Relaxed structures from a DFT study of Hf-Si divacancy in HfSi2 (Cmcm)

They can include metastable forms and reference structures, such as a clean host or a free molecule. Learned potentials proposed many of the starting structures, and made any amorphous part.

A periodic cell (Hf35Si71), relaxed in r2SCAN:
106
Lattice="10.9682 0 0 -5.4841 7.2948 10.9243 5.4841 -7.2948 10.9243" pbc="T T T"
Si 1.825 -0.796 2.728
Si 5.483 -0.79 2.724
Si 9.146 -0.796 2.73
Hf 0.002 1.525 2.726
Hf 3.654 1.532 2.729
Hf 7.316 1.541 2.732
Hf 3.651 -1.563 4.546
Hf 10.978 -1.559 4.547
Si 5.482 0.76 4.543
Hf 7.312 -1.539 4.556
Si 1.828 0.75 4.551
Si 9.141 0.757 4.55
Si 1.826 3.658 6.348
Si 3.657 -3.639 6.393
Si 7.315 -3.646 6.38
Si 10.974 -3.637 6.388
Si 1.837 -0.792 6.386
Si 5.484 -0.787 6.357
Si 9.136 -0.786 6.379
Hf 0 1.536 6.362
Hf 3.657 1.539 6.369
Hf 7.308 1.543 6.373
Si -1.822 3.657 6.354
Si 5.482 3.652 6.363
Si 5.486 -3.636 8.2
Si 9.138 -3.634 8.196
Si 12.803 -3.623 8.2
Hf 3.687 -1.519 8.221
Hf 7.302 -1.521 8.225
Hf 10.963 -1.527 8.203
Si 5.477 0.731 8.183
Si 1.82 0.785 8.193
Si 9.146 0.779 8.184
Si 0 3.648 8.197
Si 3.656 3.651 8.196
Si 7.31 3.66 8.19
Hf 7.318 1.547 9.947
Hf 5.485 -5.758 10.016
Hf 9.139 -5.755 10.01
Hf 12.799 -5.744 10.017
Si 3.671 -3.627 10.032
Si 7.309 -3.633 10.028
Si 10.964 -3.638 10.028
Si 1.831 -0.776 10.015
Hf -0.014 1.531 10.032
Hf 3.637 1.532 9.978
Si -1.83 3.643 9.996
Si 1.832 3.638 10.011
Si 5.489 3.621 10.019
Si -3.656 6.501 10.006
Si -0.002 6.51 10.018
Si 3.659 6.504 10.011
Si 9.15 -0.679 10.062
Si 5.501 -0.492 10.184
Si 7.313 -6.54 11.831
Si 10.971 -6.534 11.832
Si 14.625 -6.537 11.832
Si 5.487 -3.63 11.842
Si 9.135 -3.635 11.84
Si 12.801 -3.624 11.837
Hf 7.333 -1.544 11.836
Hf 10.974 -1.532 11.848
Si 1.858 0.755 11.838
Si 0.007 3.649 11.842
Si 3.695 3.597 11.842
Hf -1.839 5.717 11.841
Hf 1.833 5.744 11.829
Hf 5.489 5.734 11.836
Hf 3.666 -1.512 11.861
Si 8.916 0.932 11.94
Si 7.295 3.529 11.881
Si 5.511 -0.533 13.567
Hf -0.009 1.53 13.65
Si 5.526 3.553 13.649
Si 10.969 -3.653 13.653
Si 3.67 -3.642 13.653
Si 7.304 -3.647 13.653
Si 1.824 -0.784 13.667
Si 9.11 -0.685 13.652
Hf 3.632 1.524 13.697
Si -1.866 3.567 13.656
Si 1.833 3.63 13.658
Si 5.636 0.906 15.353
Si 9.007 0.876 15.402
Si 7.311 3.569 15.433
Si 5.483 -3.64 15.469
Si 9.132 -3.632 15.468
Si 12.799 -3.627 15.477
Hf 3.68 -1.526 15.458
Hf 7.283 -1.515 15.454
Hf 10.969 -1.535 15.467
Si 1.818 0.771 15.479
Si 0.004 3.646 15.467
Si 3.654 3.65 15.469
Si 1.834 -0.782 17.286
Si 5.479 -0.686 17.256
Si 9.14 -0.71 17.253
Hf -0.013 1.533 17.29
Hf 3.672 1.538 17.276
Hf 7.306 1.552 17.319
Hf 3.669 -1.531 19.107
Hf 7.305 -1.53 19.095
Hf 10.961 -1.529 19.106
Si 1.829 0.772 19.108
Si 5.484 0.763 19.124
Si 9.141 0.762 19.12

A periodic cell (Hf35Si71), relaxed in r2SCAN:
106
Lattice="10.9682 0 0 -5.4841 7.2948 10.9243 5.4841 -7.2948 10.9243" pbc="T T T"
Si 1.828 0.479 1.098
Si 5.439 -0.775 2.73
Si 9.185 -0.776 2.73
Hf -0.019 1.534 2.73
Hf 3.676 1.535 2.73
Hf 7.312 1.522 2.73
Si 1.828 0.479 4.361
Hf 3.66 -1.558 4.576
Hf 10.964 -1.558 4.576
Hf 7.312 -1.537 4.552
Si 5.487 0.756 4.562
Si 9.138 0.756 4.562
Hf 0.032 1.52 6.34
Hf 3.624 1.52 6.34
Si 1.828 3.651 6.348
Si 3.651 -3.648 6.379
Si 7.312 -3.648 6.368
Si 10.974 -3.648 6.379
Si 5.481 -0.804 6.375
Si 9.144 -0.804 6.375
Si 1.828 -0.739 6.375
Hf 7.312 1.537 6.373
Si -1.817 3.64 6.36
Si 5.473 3.64 6.36
Si 5.487 -3.649 8.206
Si 9.138 -3.649 8.206
Si 12.796 -3.64 8.204
Hf 3.656 -1.539 8.201
Hf 7.312 -1.53 8.218
Hf 10.968 -1.538 8.201
Si 1.828 0.781 8.212
Si 5.465 0.766 8.174
Si 9.159 0.766 8.174
Si 0.002 3.646 8.178
Si 3.654 3.646 8.178
Si 7.312 3.655 8.18
Hf 5.516 -5.774 10.044
Hf 9.108 -5.774 10.044
Hf 12.796 -5.758 10.011
Si 3.667 -3.655 10.024
Si 10.958 -3.655 10.024
Si 7.312 -3.644 10.036
Si 1.828 -0.775 10.025
Hf -0.005 1.532 10.02
Hf 3.662 1.532 10.02
Hf 7.312 1.538 9.976
Si -1.833 3.647 10.005
Si 1.828 3.647 10.016
Si 5.49 3.647 10.005
Si -0.003 6.491 10.009
Si 3.66 6.491 10.009
Si -3.656 6.555 10.009
Si 5.473 -0.692 10.055
Si 9.152 -0.692 10.055
Si 10.971 -6.539 11.822
Si 14.622 -6.539 11.822
Si 5.497 -3.647 11.845
Si 9.128 -3.647 11.845
Si 12.796 -3.64 11.838
Hf 3.656 -1.54 11.849
Hf 7.312 -1.518 11.829
Hf 10.969 -1.54 11.849
Si 1.828 0.765 11.839
Si -0.003 3.656 11.836
Si 3.659 3.656 11.836
Hf -1.823 5.737 11.808
Hf 5.48 5.737 11.808
Hf 1.828 5.758 11.832
Si 5.623 0.909 11.911
Si 9.002 0.908 11.911
Si 7.312 3.589 11.869
Si 3.66 -3.663 13.654
Si 7.312 -3.654 13.654
Si 10.964 -3.663 13.654
Si 1.828 -0.778 13.654
Si 5.519 -0.673 13.654
Si 9.105 -0.673 13.654
Hf -0.006 1.544 13.654
Hf 3.662 1.544 13.654
Si -1.895 3.612 13.654
Si 1.828 3.643 13.654
Si 5.551 3.612 13.654
Si 5.623 0.908 15.397
Si 9.002 0.908 15.397
Si 7.312 3.589 15.44
Si 5.496 -3.647 15.463
Si 9.128 -3.647 15.463
Si 12.796 -3.64 15.47
Hf 3.656 -1.54 15.459
Hf 7.312 -1.518 15.479
Hf 10.969 -1.54 15.459
Si 1.828 0.765 15.469
Si -0.003 3.656 15.472
Si 3.659 3.656 15.472
Si 1.828 -0.775 17.284
Si 5.473 -0.692 17.253
Si 9.152 -0.692 17.253
Hf -0.005 1.532 17.288
Hf 3.662 1.532 17.288
Hf 7.312 1.538 17.332
Hf 3.656 -1.538 19.107
Hf 7.312 -1.53 19.09
Hf 10.968 -1.538 19.107
Si 1.828 0.781 19.096
Si 5.465 0.766 19.134
Si 9.159 0.766 19.134

A periodic cell (Hf35Si71), relaxed in r2SCAN:
106
Lattice="10.9682 0 0 -5.4841 7.2948 10.9243 5.4841 -7.2948 10.9243" pbc="T T T"
Si 1.83 -0.792 2.731
Si 5.482 -0.788 2.72
Si 9.144 -0.785 2.729
Hf 0.004 1.521 2.734
Hf 3.655 1.532 2.729
Hf 7.311 1.534 2.73
Hf 10.976 -1.566 4.537
Si 5.482 0.762 4.536
Hf 3.659 -1.56 4.552
Hf 7.308 -1.539 4.558
Si 1.839 0.755 4.56
Si 9.131 0.766 4.557
Si 3.659 -3.643 6.39
Si 7.315 -3.646 6.376
Si 10.973 -3.639 6.392
Si 1.824 -0.804 6.373
Si 9.148 -0.791 6.367
Si 5.484 -0.742 6.376
Hf -0.001 1.534 6.363
Hf 3.68 1.523 6.394
Hf 7.287 1.527 6.39
Si -1.83 3.645 6.362
Si 1.833 3.647 6.356
Si 5.481 3.645 6.372
Si 5.487 -3.612 8.199
Si 9.139 -3.633 8.193
Si 12.8 -3.623 8.199
Hf 3.642 -1.528 8.167
Hf 7.34 -1.522 8.174
Hf 10.96 -1.527 8.206
Si 1.815 0.771 8.184
Si 9.144 0.771 8.18
Si 3.668 3.646 8.194
Si 7.3 3.65 8.193
Si -0.001 3.65 8.194
Si 5.478 0.508 8.358
Hf 5.49 -5.748 10.017
Hf 9.135 -5.748 10.015
Hf 12.799 -5.744 10.014
Si 3.685 -3.602 10.023
Si 7.288 -3.596 10.027
Si 10.963 -3.641 10.024
Si 1.86 -0.764 10.018
Hf -0.013 1.525 10.026
Hf 3.625 1.53 10.011
Hf 7.322 1.542 9.985
Si -1.834 3.641 10
Si 1.83 3.64 10.012
Si 5.489 3.631 10.009
Si -3.653 6.502 10.005
Si -0.004 6.514 10.011
Si 3.66 6.506 10.011
Si 9.111 -0.67 10.066
Si 5.475 0.44 11.589
Si 7.312 -6.54 11.831
Si 10.968 -6.532 11.826
Si 14.63 -6.532 11.83
Si 5.482 -3.614 11.839
Si 9.134 -3.63 11.842
Si 12.796 -3.629 11.835
Hf 10.967 -1.53 11.842
Si 1.812 0.762 11.844
Si 0.007 3.646 11.835
Si 3.677 3.63 11.832
Hf -1.837 5.719 11.842
Hf 1.831 5.749 11.826
Hf 5.492 5.739 11.836
Hf 3.639 -1.533 11.883
Hf 7.317 -1.517 11.859
Si 8.976 0.942 11.942
Si 7.304 3.538 11.881
Hf 3.669 1.519 13.64
Si 3.663 -3.661 13.652
Si 10.968 -3.652 13.651
Si 7.309 -3.644 13.652
Si 1.817 -0.791 13.66
Si 9.112 -0.679 13.654
Si 5.519 -0.606 13.668
Hf 0 1.535 13.665
Si -1.868 3.565 13.663
Si 1.837 3.634 13.656
Si 5.531 3.562 13.656
Si 9.012 0.887 15.404
Si 5.643 0.967 15.384
Si 7.317 3.564 15.426
Si 5.485 -3.644 15.471
Si 9.139 -3.645 15.479
Si 12.793 -3.642 15.487
Hf 3.66 -1.54 15.45
Hf 7.306 -1.527 15.471
Hf 10.969 -1.536 15.468
Si 1.84 0.768 15.466
Si 0.007 3.648 15.469
Si 3.653 3.648 15.459
Si 5.477 -0.673 17.242
Si 1.831 -0.772 17.289
Si 9.151 -0.701 17.258
Hf -0.002 1.528 17.287
Hf 3.669 1.538 17.284
Hf 7.316 1.552 17.331
Hf 3.665 -1.535 19.103
Hf 7.309 -1.531 19.091
Hf 10.963 -1.528 19.109
Si 1.829 0.781 19.111
Si 5.48 0.769 19.125
Si 9.152 0.77 19.125

A periodic cell (Hf35Si71), relaxed in r2SCAN:
106
Lattice="10.9682 0 0 -5.4841 7.2948 10.9243 5.4841 -7.2948 10.9243" pbc="T T T"
Si 1.828 -0.778 2.737
Si 5.488 -0.786 2.729
Si 9.143 -0.787 2.731
Hf -0.002 1.537 2.73
Hf 3.652 1.532 2.729
Hf 7.316 1.546 2.729
Hf 10.973 -1.563 4.545
Si 5.481 0.764 4.544
Si 9.144 0.758 4.549
Hf 3.658 -1.541 4.554
Hf 7.314 -1.531 4.567
Si 1.822 0.775 4.563
Hf 7.304 1.547 6.347
Si 3.652 -3.63 6.389
Si 7.314 -3.642 6.386
Si 10.968 -3.641 6.384
Si 1.824 -0.791 6.38
Si 5.479 -0.718 6.394
Si 9.149 -0.717 6.409
Hf -0.017 1.539 6.383
Hf 3.664 1.527 6.379
Si -1.832 3.664 6.352
Si 1.83 3.652 6.355
Si 5.484 3.653 6.357
Si 5.482 -3.634 8.196
Si 9.138 -3.637 8.193
Si 12.796 -3.62 8.193
Hf 3.673 -1.512 8.216
Hf 7.302 -1.521 8.201
Hf 10.959 -1.53 8.208
Si 1.802 0.772 8.188
Si 3.652 3.642 8.198
Si 7.329 3.579 8.227
Si 0.006 3.658 8.196
Si 5.601 0.848 8.264
Si 9.004 0.883 8.266
Hf 5.482 -5.758 10.011
Hf 9.136 -5.763 10.012
Hf 12.8 -5.748 10.012
Si 3.662 -3.634 10.023
Si 7.306 -3.645 10.014
Si 10.964 -3.647 10.019
Si 1.817 -0.787 10.01
Si 9.108 -0.64 10.036
Hf -0.032 1.533 10.023
Hf 3.606 1.509 9.966
Si -1.833 3.604 9.974
Si 1.829 3.635 10.011
Si 5.527 3.566 10.02
Si -3.656 6.517 10.003
Si 0.003 6.508 10.011
Si 3.659 6.508 10.01
Si 5.513 -0.573 10.094
Si 7.309 -6.533 11.832
Si 10.979 -6.529 11.832
Si 14.624 -6.536 11.832
Si 5.482 -3.626 11.832
Si 9.136 -3.646 11.833
Si 12.796 -3.621 11.832
Hf 7.336 -1.564 11.833
Hf 3.654 -1.509 11.833
Hf 10.95 -1.535 11.833
Si 1.809 0.744 11.833
Si 8.816 0.972 11.833
Hf 6.07 1.433 11.834
Si 0.014 3.65 11.832
Si 3.683 3.603 11.832
Si 7.397 3.671 11.832
Hf -1.831 5.729 11.832
Hf 5.482 5.742 11.832
Hf 1.832 5.755 11.832
Si 3.662 -3.634 13.642
Si 10.964 -3.647 13.646
Si 5.513 -0.574 13.571
Si 9.108 -0.639 13.629
Hf -0.032 1.533 13.642
Si 5.526 3.567 13.645
Si 7.306 -3.645 13.652
Si 1.817 -0.787 13.656
Hf 3.606 1.51 13.699
Si -1.833 3.604 13.691
Si 1.829 3.635 13.654
Hf 3.673 -1.512 15.45
Si 5.602 0.848 15.4
Si 9.004 0.884 15.399
Si 7.328 3.579 15.438
Si 5.483 -3.634 15.469
Si 9.138 -3.637 15.472
Si 12.796 -3.621 15.472
Hf 7.303 -1.522 15.464
Hf 10.958 -1.53 15.457
Si 1.802 0.772 15.477
Si 3.652 3.643 15.467
Si 0.006 3.658 15.469
Si 1.823 -0.791 17.285
Si 5.479 -0.718 17.27
Si 9.149 -0.717 17.256
Hf -0.018 1.539 17.282
Hf 3.664 1.527 17.286
Hf 7.304 1.547 17.318
Hf 10.973 -1.563 19.12
Hf 3.658 -1.541 19.111
Hf 7.314 -1.531 19.097
Si 1.822 0.775 19.102
Si 5.481 0.765 19.12
Si 9.144 0.758 19.116

A periodic cell (Hf35Si71), relaxed in r2SCAN:
106
Lattice="10.9682 0 0 -5.4841 7.2948 10.9243 5.4841 -7.2948 10.9243" pbc="T T T"
Si 1.827 -0.791 2.743
Si 5.484 -0.799 2.736
Si 9.141 -0.792 2.743
Hf 0 1.522 2.743
Hf 3.656 1.524 2.74
Hf 7.312 1.524 2.74
Hf 3.655 -1.551 4.568
Hf 7.313 -1.55 4.568
Hf 10.968 -1.581 4.561
Si 1.828 0.75 4.566
Si 9.14 0.75 4.566
Si 5.484 0.756 4.561
Si 3.652 -3.636 6.404
Si 7.316 -3.636 6.404
Si 10.968 -3.641 6.409
Si 1.83 -0.806 6.396
Si 5.484 -0.799 6.382
Si 9.138 -0.806 6.396
Hf 0 1.535 6.374
Hf 3.655 1.536 6.37
Hf 7.313 1.536 6.37
Si -1.827 3.653 6.368
Si 1.827 3.653 6.368
Si 5.484 3.656 6.368
Si 5.484 -3.628 8.221
Si 9.138 -3.627 8.21
Si 12.799 -3.627 8.21
Hf 3.668 -1.51 8.248
Hf 7.3 -1.51 8.248
Hf 10.968 -1.53 8.228
Si 5.484 0.746 8.176
Si 1.805 0.777 8.191
Si 9.163 0.778 8.191
Si 0 3.649 8.207
Si 3.655 3.671 8.189
Si 7.313 3.67 8.189
Hf 3.61 1.544 9.927
Hf 7.358 1.543 9.928
Hf 5.484 -5.753 10.026
Hf 9.14 -5.751 10.023
Hf 12.796 -5.751 10.023
Si 3.662 -3.628 10.047
Si 7.306 -3.628 10.047
Si 10.968 -3.634 10.047
Si -1.828 3.641 10.01
Si 1.828 3.642 10.01
Si 5.484 3.637 10.007
Si -3.655 6.516 10.01
Si 0 6.499 10.031
Si 3.655 6.516 10.01
Si 1.823 -0.701 10.07
Si 9.145 -0.701 10.069
Hf 0 1.522 10.06
Si 5.484 -0.459 10.207
Si 7.313 -6.537 11.841
Si 10.968 -6.541 11.84
Si 14.623 -6.537 11.841
Hf 5.484 5.739 11.834
Si 5.484 -3.631 11.864
Si 9.139 -3.631 11.855
Si 12.797 -3.631 11.856
Hf 3.653 -1.533 11.863
Hf 7.316 -1.533 11.863
Hf 10.968 -1.53 11.88
Si 2.008 0.865 11.938
Si 8.96 0.864 11.938
Si 0 3.645 11.861
Si 3.677 3.561 11.888
Si 7.292 3.561 11.888
Hf -1.842 5.717 11.853
Hf 1.842 5.717 11.853
Hf 5.483 1.419 12.322
Si 3.658 -3.66 13.671
Si 7.311 -3.66 13.671
Si 10.968 -3.664 13.666
Si 5.484 -0.793 13.704
Si 1.862 -0.713 13.679
Si 9.106 -0.713 13.68
Hf 0 1.521 13.655
Si -1.859 3.571 13.683
Si 1.858 3.571 13.683
Si 5.484 3.62 13.732
Si 5.484 0.96 15.248
Si 1.96 0.878 15.406
Si 9.008 0.878 15.405
Si 5.484 -3.65 15.493
Si 9.145 -3.636 15.483
Si 12.791 -3.637 15.483
Hf 3.659 -1.546 15.502
Hf 7.309 -1.546 15.501
Hf 10.968 -1.533 15.464
Si 3.619 3.591 15.48
Si 7.35 3.591 15.48
Si 0 3.65 15.475
Si 5.484 -0.656 17.239
Si 1.815 -0.697 17.267
Si 9.153 -0.696 17.267
Hf 0 1.538 17.28
Hf 3.675 1.543 17.303
Hf 7.293 1.543 17.303
Hf 3.663 -1.524 19.106
Hf 7.306 -1.524 19.106
Hf 10.968 -1.518 19.11
Si 1.828 0.788 19.118
Si 5.484 0.752 19.127
Si 9.141 0.788 19.118
